Tetragonal Ca2LaGeP from first principles

This crystal was derived from Ca2LaCP (P4mm; itself a randomly generated crystal) by replacing C by Ge.

Method
The geometry is from r2SCAN (VASP, 520 eV cutoff) under symmetry constraints. Values from PBEsol (Quantum ESPRESSO), the machine-learned potential SevenNet-0 and LAK (VASP) follow a separate relaxation.

Computing times, on virtual CPUs of a shared Intel Xeon server
Method | k-points | One run
r2SCAN (VASP) | 8×8×6 | not given
r2SCAN (GPAW) | 8×8×6 | 2.6 min on 6 CPUs
PBEsol (Quantum ESPRESSO) | 8×8×6 | not given
LAK (VASP) | 8×8×6 | not given
SevenNet-0 | n/a | under 1 s on 1 CPU
One run is the wall time to compute the 5-atom cell from scratch, at fixed geometry with those k-points, plus any analysis of its bands, orbitals and charges, which differs between methods.

A machine-learned potential finds that this structure, once disturbed, distorts and gains at least 423 meV per atom. The formation energy's elemental references include orthorhombic P. The density of states is a broadened average over interpolated bands, and can be 20% or more from the value at the Fermi level itself.

Structure
The crystal is tetragonal (P4mm). Its primitive cell in POSCAR format:
Ca2LaGeP
1.0
-4.8616 0 0
0 -4.8616 0
0 0 7.0191
Ge P Ca La
1 1 2 1
Direct
0.5 0.5 0.6061
0 0 0.1521
0.5 0 0.4082
0 0.5 0.4082
0.5 0.5 0.9907

Stability
At 0 K, SevenNet-0 finds it unstable, with imaginary vibration in a supercell of 40 atoms (down to 42i cm⁻¹).

Properties
Band gap (eV): r2SCAN gives 0.12, PBEsol gives 0.00, LAK gives 0.21
Formation energy (eV/atom): r2SCAN gives −0.617, PBEsol gives −0.453, SevenNet-0 gives −0.450, LAK gives −0.559
Volume per atom (Å³): r2SCAN gives 33.18, PBEsol gives 31.60, SevenNet-0 gives 33.03, LAK gives 33.79
Bulk modulus (GPa): SevenNet-0 gives 33
Density of states at E_F (states/eV per atom): PBEsol gives 0.23